Relaxed crystal structures

CsCuF3 (Pbcn), relaxed in r2SCAN:
{"group": "Pbcn", "cell": {"a": 6.305, "b": 10.654, "c": 5.44}, "sites": [["Cu", "4a", 0, 0, 0], ["Cs", "4c", 0, 0.6639, 0.25], ["F", "4c", 0, 0.1327, 0.25], ["F", "8d", 0.2173, 0.9227, 0.1811]]}
